Relaxed structures from a DFT study of randomly placed Si vacancies in V3Si (Pm-3n); 6.2 per 100 lattice sites, or 25% of the Si sites

They can include metastable forms, forms that only their symmetry keeps from distorting, and reference structures, such as a clean host or a free molecule. Many lattices were held, and may come from another functional. Learned potentials proposed many of the starting structures, and made any amorphous part.

A periodic cell (36 Si and 144 V atoms), relaxed in PBEsol with the lattice free:
180
Lattice="-0.0912 -9.142 -9.1495 0.0328 -9.1971 9.2044 -13.8652 -0.0439 -0.0927" pbc="T T T"
V -12.8 -9.164 -6.96
V -8.176 -9.096 -6.955
V -3.647 -9.1 -7.008
Si -11.618 -11.479 -6.903
Si -7.105 -11.357 -6.91
V -10.431 -9.175 -6.925
V -1.293 -9.156 -6.882
V -5.881 -9.119 -6.902
Si -2.388 -6.856 -6.85
Si -6.997 -6.83 -6.84
V -9.305 -11.451 -5.786
V -2.361 -11.362 -5.801
V -9.324 -6.887 -5.772
V -4.668 -6.908 -5.7
V -0.111 -6.925 -5.657
V -6.783 -12.721 -4.689
Si -4.624 -9.307 -4.666
V -0.153 -13.032 -4.565
V -11.491 -12.637 -4.62
V -6.949 -10.375 -4.644
V -11.603 -10.335 -4.618
V -0.185 -9.616 -4.581
Si -9.282 -9.174 -4.621
V -2.303 -8.292 -4.599
V -11.65 -8.102 -4.639
V -6.949 -8.066 -4.623
V -11.657 -5.734 -4.613
V -6.982 -5.699 -4.563
V -2.378 -5.735 -4.553
Si -9.311 -4.585 -4.621
Si -4.676 -4.564 -4.553
Si -0.098 -4.547 -4.516
V -4.538 -11.816 -3.861
V -9.192 -11.478 -3.493
V -9.285 -6.883 -3.474
V -4.666 -6.891 -3.456
V -0.083 -6.903 -3.421
V -2.229 -11.505 -2.809
V -12.753 -13.774 -2.35
Si -6.889 -11.54 -2.373
V -8.078 -9.227 -2.354
V -5.767 -9.231 -2.388
V -3.455 -9.24 -2.356
V -8.066 -13.874 -2.322
V -10.413 -13.81 -2.332
V -1.174 -13.751 -2.256
Si -11.497 -11.476 -2.318
V -10.456 -9.16 -2.35
V -12.784 -9.149 -2.345
Si -11.62 -6.856 -2.324
Si -6.972 -6.88 -2.333
Si -2.378 -6.84 -2.285
V -12.816 -4.573 -2.291
V -10.461 -4.555 -2.313
V -8.082 -4.489 -2.307
V -5.867 -13.901 -2.239
V -3.551 -13.714 -2.206
V -1.191 -9.096 -2.218
V -5.837 -4.462 -2.21
V -3.559 -4.511 -2.181
V -1.248 -4.514 -2.169
Si -2.397 -2.211 -2.187
V -0.069 -11.439 -1.412
V -4.6 -11.511 -1.304
V -9.31 -16.055 -1.2
V -4.667 -16.016 -1.17
V -9.221 -11.511 -1.193
V -9.279 -6.858 -1.178
V -9.36 -2.326 -1.22
V -0.09 -16.029 -1.137
V -4.674 -6.881 -1.136
V -0.091 -6.831 -1.065
V -0.102 -2.248 -0.999
V -4.601 -2.317 -0.861
V -11.555 -17.276 -0.055
V -6.974 -15.308 -0.073
V -6.953 -12.695 -0.069
V -11.604 -12.637 -0.06
V -2.341 -12.561 -0.066
V -6.949 -10.369 -0.061
V -2.327 -10.361 -0.051
Si -9.278 -9.192 -0.08
Si -4.645 -9.221 -0.063
V -6.947 -8.079 -0.096
V -11.618 -8.024 -0.07
V -6.961 -5.662 -0.099
V -6.985 -3.01 -0.115
V -11.514 -1.119 -0.054
V -2.475 -17.242 0.007
V -11.595 -14.934 -0.045
V -2.376 -14.893 0.005
Si -13.906 -13.774 -0.046
Si -9.254 -13.792 -0.016
Si -4.689 -13.763 0.047
V -11.594 -10.331 -0.04
V -2.372 -7.987 0.006
V -11.592 -5.713 0.005
Si -9.227 -4.564 -0.023
V -11.594 -3.461 -0.016
Si -0.086 -18.319 0.053
Si -0.047 -9.159 0.054
V -2.439 -5.634 0.069
Si -0.071 -4.508 0.145
V -2.417 -1.117 0.129
V -4.814 -4.489 0.313
V -2.418 -3.323 0.391
V -9.331 -16.08 1.124
V -9.283 -11.484 1.103
V -4.629 -11.475 1.125
V -0.057 -11.442 1.149
V -9.263 -6.867 1.085
V -4.729 -6.912 1.119
V -9.265 -2.289 1.078
V -4.638 -16.054 1.174
V -0.07 -16.072 1.205
V -0.109 -6.81 1.286
V -0.115 -2.304 1.731
V -10.495 -9.167 2.193
V -8.127 -9.224 2.215
Si -7.017 -6.954 2.161
V -7.736 -4.563 2.174
V -4.559 -2.321 2.155
Si -11.621 -16.07 2.278
V -12.787 -13.776 2.263
V -10.439 -13.784 2.276
V -8.114 -13.779 2.282
V -5.807 -13.782 2.329
V -3.509 -13.758 2.338
Si -11.612 -11.479 2.264
Si -6.96 -11.502 2.25
Si -2.354 -11.46 2.323
V -12.77 -9.203 2.257
V -5.809 -9.213 2.258
V -3.509 -9.148 2.281
V -12.688 -4.716 2.303
V -10.3 -4.568 2.254
V -1.198 -13.752 2.364
V -1.231 -9.142 2.361
V -2.462 -6.726 2.368
V -1.331 -4.455 2.426
V -4.078 -4.416 2.893
V -9.233 -6.84 3.318
V -9.272 -11.491 3.425
V -4.76 -6.868 3.387
V -4.682 -11.473 3.481
V -0.064 -11.432 3.509
V -0.139 -6.725 3.513
Si -9.326 -9.163 4.449
V -11.61 -7.987 4.442
V -6.984 -8.014 4.458
Si -9.121 -4.597 4.495
V -11.609 -12.634 4.579
V -6.94 -12.544 4.621
V -11.608 -10.287 4.569
V -6.992 -10.298 4.587
V -2.383 -10.271 4.646
Si -4.661 -9.138 4.578
V -2.38 -7.908 4.565
V -6.964 -5.858 4.565
V -11.545 -5.664 4.56
V -2.366 -12.566 4.686
Si -0.07 -9.118 4.668
V -2.357 -5.126 4.651
V -4.541 -6.515 5.547
V -9.251 -6.884 5.65
V -9.282 -11.487 5.723
V -0.028 -6.772 5.727
V -4.663 -11.463 5.859
V -0.063 -11.412 5.861
V -12.709 -9.2 6.844
Si -11.533 -6.959 6.795
Si -2.325 -6.878 6.844
Si -11.625 -11.466 6.867
V -10.125 -9.21 6.863
V -1.246 -9.16 6.947
V -6.839 -7.46 6.888
V -6.91 -10.988 7.001
V -3.874 -9.156 7
V -8.754 -9.207 8.998
V -5.227 -9.16 9.041

A periodic cell (36 Si and 144 V atoms), relaxed in PBEsol with the lattice free:
180
Lattice="4.6185 -9.2631 4.688 13.8124 4.5504 -0.1202 -0.0753 4.416 13.7069" pbc="T T T"
V 9.327 2.199 1.045
V 3.512 -0.056 2.037
V 14.932 -0.167 2.14
V 12.693 4.51 2.099
Si 2.275 -2.404 2.196
V 1.196 -0.065 2.158
V 12.623 -0.126 2.173
Si 11.539 2.221 2.199
Si 6.85 -2.393 2.276
V 10.388 -0.103 2.271
V 7.998 -0.049 2.299
V 5.62 -0.09 2.429
V 4.765 2.355 3.167
V 13.836 2.205 3.279
V 4.597 -2.441 3.402
V 13.779 -2.442 3.351
V 9.157 -2.327 3.427
V 9.167 2.249 3.357
V 9.58 -4.797 4.065
V 7.071 -5.871 4.389
V 16.12 -3.65 4.435
V 16.114 -1.323 4.438
V 2.425 1.081 4.425
Si 13.894 4.539 4.392
Si 4.664 -4.746 4.527
V 7.023 -3.619 4.515
V 2.357 -3.527 4.513
V 2.362 -1.192 4.501
Si 13.846 -0.086 4.464
V 11.561 1.106 4.508
V 11.574 3.402 4.538
Si 13.856 -4.733 4.56
V 6.969 -1.201 4.575
V 11.54 -1.231 4.597
Si 9.265 -0.023 4.59
V 7.014 1.131 4.601
V 7.009 3.416 4.609
V 11.593 -3.56 4.688
V 11.738 -6.05 5.091
V 9.213 -6.937 5.431
V 4.799 2.206 5.553
V 13.871 2.246 5.615
V 4.665 -7.04 5.676
V 4.728 -2.442 5.653
V 9.33 -2.386 5.685
V 13.818 -2.389 5.671
V 9.306 2.303 5.724
V 8.261 -4.738 6.741
Si 16.175 -2.448 6.727
V 1.293 -0.072 6.725
V 15.027 -0.119 6.718
Si 2.542 2.224 6.678
Si 7.002 -7.01 6.777
V 3.54 -4.712 6.838
V 5.888 -4.718 6.784
Si 2.395 -2.397 6.806
Si 7.039 -2.415 6.838
V 3.597 -0.098 6.795
V 12.707 -0.028 6.806
V 10.471 4.639 6.83
V 12.804 4.587 6.793
V 14.994 -4.752 6.861
V 10.466 -4.61 6.885
V 5.89 -0.064 6.867
V 8.162 -0.061 6.893
V 10.457 -0.009 6.903
Si 7.037 2.272 6.898
Si 11.602 2.309 6.859
V 8.176 4.586 6.928
V 12.729 -4.607 6.975
Si 11.59 -2.311 6.982
V 4.714 -2.404 7.946
V 4.695 -7.026 8.014
V 13.908 -2.417 8.028
V 4.726 2.193 7.963
V 13.919 2.324 7.968
V 9.312 -2.403 8.066
V 9.35 2.358 8.139
V 16.209 -1.29 9.017
Si 13.927 -0.098 8.975
V 2.382 0.971 8.967
V 16.194 1.001 9
V 2.256 3.251 8.977
V 7.054 -5.908 9.108
Si 4.728 -4.739 9.094
V 7.045 -3.581 9.129
V 16.225 -3.566 9.057
V 2.303 -1.209 9.134
Si 4.696 -0.132 9.119
V 11.903 3.852 9.109
Si 9.347 -4.704 9.207
Si 13.908 -4.693 9.24
V 7.012 -1.277 9.166
Si 9.293 -0.083 9.18
V 7.018 1.078 9.158
V 11.562 1.241 9.186
V 6.973 3.47 9.224
V 11.627 -3.432 9.345
V 11.672 -1.149 9.332
V 9.476 4.744 9.268
V 13.651 6.219 9.687
V 13.721 2.089 10.208
V 4.59 2.158 10.246
V 4.637 -2.46 10.274
V 9.365 -2.429 10.45
V 13.917 -2.407 10.418
V 9.411 2.198 10.441
V 4.783 -6.984 10.534
V 11.282 6.19 11.001
V 14.591 4.335 11.076
V 17.226 -0.149 11.218
Si 16.282 -2.403 11.257
V 3.383 -0.194 11.333
Si 2.144 1.998 11.275
Si 16.078 2.086 11.279
V 3.249 4.299 11.301
V 5.827 -4.745 11.374
Si 6.977 -2.477 11.443
V 5.779 -0.195 11.429
V 14.677 -0.192 11.353
Si 6.947 2.132 11.435
V 5.747 4.358 11.379
V 8.294 4.399 11.388
V 8.193 -4.717 11.498
V 10.352 -0.383 11.457
V 8.09 -0.157 11.491
V 11.635 3.628 11.456
V 10.506 -4.644 11.622
V 11.934 0.85 11.869
V 12.214 -2.109 12.097
V 13.584 6.505 12.186
V 9.113 6.622 12.437
V 4.564 -2.593 12.544
V 13.822 2.039 12.463
V 4.531 2.063 12.497
V 9.295 1.872 12.664
V 9.157 -2.333 13.009
Si 13.678 8.84 13.446
V 4.385 -5.157 13.536
V 15.488 -1.896 13.516
V 15.928 0.641 13.525
Si 13.662 4.282 13.534
V 11.397 7.657 13.472
Si 13.459 -0.264 13.609
V 2.179 0.869 13.585
V 15.979 3.117 13.559
V 2.149 3.151 13.568
V 4.498 4.407 13.56
V 11.41 5.412 13.595
V 6.815 -3.769 13.699
V 6.749 -1.414 13.739
Si 4.474 -0.288 13.654
V 6.766 0.863 13.686
V 6.859 3.241 13.712
Si 9.182 4.291 13.729
Si 9.164 -4.773 13.833
V 11.413 2.882 13.818
V 6.866 5.442 13.807
V 11.245 -3.391 13.944
V 10.731 -0.606 14.241
V 13.694 6.567 14.629
V 13.304 -2.415 14.737
V 4.387 -2.671 14.761
V 4.51 1.997 14.789
V 13.631 1.952 14.774
V 9.024 2.084 14.872
V 8.24 -0.27 15.546
V 8.983 -2.68 15.629
V 17.036 -0.559 15.758
V 14.772 -0.427 15.836
Si 15.952 1.899 15.833
V 5.508 -5.051 15.881
Si 6.581 -2.674 15.918
V 3.352 -0.312 15.942
V 5.698 -0.296 15.953
V 11.27 1.8 16.011
V 12.378 -0.367 16.118
Si 11.327 -2.582 16.362
V 4.429 -2.67 17.092
V 6.768 -3.774 18.158

A periodic cell (36 Si and 144 V atoms), relaxed in PBEsol with the lattice free:
180
Lattice="-0.1075 -9.1847 -9.2766 -0.0135 -9.2105 9.302 -13.7414 -4.6892 -0.0638" pbc="T T T"
V -4.695 -11.535 -8.133
V -9.654 -13.785 -7.377
V -12.534 -13.882 -7.148
Si -11.49 -11.595 -7.114
Si -2.393 -11.502 -6.991
V -5.855 -9.348 -6.953
V -3.529 -9.227 -6.986
V -1.174 -9.199 -6.997
V -6.985 -12.061 -6.733
V -13.777 -11.673 -5.907
V -9.278 -11.612 -5.917
V -13.818 -16.068 -5.847
V -4.651 -11.466 -5.798
V -11.19 -14.955 -4.879
Si -8.6 -14.049 -4.94
V -11.23 -12.9 -4.887
Si -13.783 -9.365 -4.766
V -11.676 -17.242 -4.711
Si -0.228 -13.779 -4.668
V -2.546 -12.667 -4.658
V -6.906 -10.662 -4.68
V -11.469 -10.614 -4.711
V -2.36 -10.366 -4.652
Si -9.202 -9.342 -4.677
Si -4.643 -9.19 -4.65
V -6.95 -8.149 -4.687
V -2.318 -8.071 -4.683
V -2.346 -5.8 -4.685
V -5.618 -13.663 -4.634
V -8.849 -11.759 -3.596
V -9.226 -7.001 -3.589
V -13.788 -16.258 -3.506
V -9.228 -16.159 -3.499
V -13.663 -11.695 -3.549
V -4.542 -11.442 -3.491
V -4.626 -6.91 -3.527
V -4.924 -16.007 -3.387
V -10.32 -18.541 -2.825
V -10.071 -13.803 -2.579
V -7.486 -14.096 -2.458
V -12.715 -18.457 -2.415
V -12.476 -14.154 -2.418
V -3.886 -13.76 -2.409
V -10.363 -9.412 -2.408
V -12.63 -9.318 -2.426
V -8.053 -9.314 -2.385
V -1.077 -9.182 -2.396
Si -11.508 -7.058 -2.443
Si -6.929 -6.992 -2.417
Si -2.318 -6.912 -2.363
V -5.801 -4.648 -2.38
V -3.5 -4.61 -2.408
Si -2.526 -16.062 -2.334
V -1.318 -13.83 -2.342
V -6.626 -11.799 -2.325
Si -2.328 -11.514 -2.32
V -5.803 -9.288 -2.331
V -3.476 -9.202 -2.325
V -1.16 -4.634 -2.35
Si -7.175 -16.48 -2.109
V -8.684 -18.682 -1.476
V -9.535 -16.046 -1.354
V -13.803 -16.215 -1.288
V -13.773 -11.598 -1.296
V -9.062 -11.627 -1.329
V -0.171 -16.091 -1.232
V -9.251 -6.99 -1.247
V -4.666 -6.924 -1.215
V -0.036 -2.303 -1.212
V -4.833 -16.186 -1.14
V -4.568 -11.399 -1.112
V -11.493 -19.612 -0.186
V -11.49 -12.669 -0.228
V -7.135 -5.748 -0.169
V -11.647 -21.895 -0.081
V -11.517 -17.385 -0.106
Si -13.8 -13.897 -0.13
Si -9.239 -13.858 -0.1
V -4.807 -13.781 -0.099
Si -9.207 -9.295 -0.102
V -11.493 -8.138 -0.113
V -11.34 -5.747 -0.123
Si -4.596 -4.643 -0.116
V -2.307 -1.187 -0.05
Si -4.722 -18.467 -0.001
V -2.465 -17.252 -0.028
V -11.513 -15.041 -0.049
V -2.465 -14.933 -0.039
Si -0.108 -13.818 -0.035
V -2.416 -12.663 -0.014
V -11.492 -10.471 -0.041
V -2.363 -10.342 0.006
Si -4.654 -9.156 0.024
V -6.958 -7.978 -0.03
V -2.348 -8.029 -0.033
V -2.352 -5.747 -0.033
Si -0.043 -4.603 -0.012
V -2.329 -3.457 -0.046
V -6.913 -19.782 0.092
V -7.049 -17.442 0.147
V -7.054 -15.075 0.052
V -6.979 -12.673 0.07
V -6.916 -10.382 0.052
V -6.825 -3.614 0.218
V -9.26 -20.376 0.939
V -9.225 -16.205 1.017
V -13.812 -20.805 1.087
V -13.801 -16.206 1.079
V -4.724 -16.146 1.13
V -9.193 -11.572 1.084
V -13.74 -7 1.097
V -9.178 -7.033 1.091
V -4.697 -6.883 1.116
V -0.079 -6.901 1.143
V -4.687 -11.446 1.199
V -12.675 -13.896 2.15
V -12.665 -18.519 2.211
Si -11.523 -16.216 2.233
Si -11.516 -11.604 2.202
V -10.338 -9.311 2.192
V -8.096 -9.162 2.234
Si -11.447 -7.011 2.181
V -10.354 -18.513 2.321
Si -2.387 -16.12 2.29
V -10.398 -13.887 2.258
V -8.107 -13.826 2.267
V -5.835 -13.804 2.314
V -3.559 -13.8 2.317
V -1.234 -13.819 2.286
Si -2.377 -11.483 2.321
V -12.674 -9.283 2.254
V -1.195 -9.175 2.292
V -5.91 -9.005 2.348
Si -2.408 -6.852 2.286
V -6.93 -6.109 2.337
V -1.265 -4.599 2.299
V -8.068 -18.547 2.383
Si -6.973 -16.165 2.355
Si -6.978 -11.452 2.396
V -3.548 -9.149 2.352
V -4.003 -4.602 2.365
V -9.266 -16.221 3.428
V -4.676 -16.127 3.47
V -9.279 -11.496 3.537
V -4.695 -11.458 3.512
V -0.08 -11.547 3.49
V -9.211 -7.259 3.518
V -4.684 -6.855 3.486
V -0.105 -6.847 3.45
V -11.518 -17.389 4.534
Si -9.243 -13.882 4.522
V -11.486 -12.696 4.527
V -11.577 -10.429 4.528
V -11.613 -15.019 4.55
V -6.962 -14.998 4.621
Si -4.68 -13.802 4.625
V -2.378 -12.64 4.621
V -2.366 -10.282 4.641
V -2.521 -7.969 4.615
V -6.903 -7.353 4.614
V -2.507 -5.679 4.633
V -6.996 -12.583 4.662
Si -4.794 -9.146 4.674
V -7.242 -10.107 4.76
V -0.12 -6.93 5.734
V -0.065 -11.609 5.756
V -4.709 -11.475 5.791
V -9.229 -11.658 5.866
V -10.447 -13.951 6.732
V -8.105 -13.937 6.8
Si -11.543 -11.602 6.841
V -12.674 -13.911 6.944
Si -2.362 -11.515 6.929
V -3.552 -9.184 6.946
V -1.182 -9.209 6.893
Si -7.024 -11.608 7.031
V -5.911 -9.375 6.972
V -4.666 -11.549 8.076
V -9.157 -12.535 8.467
Si -0.047 -9.231 9.272
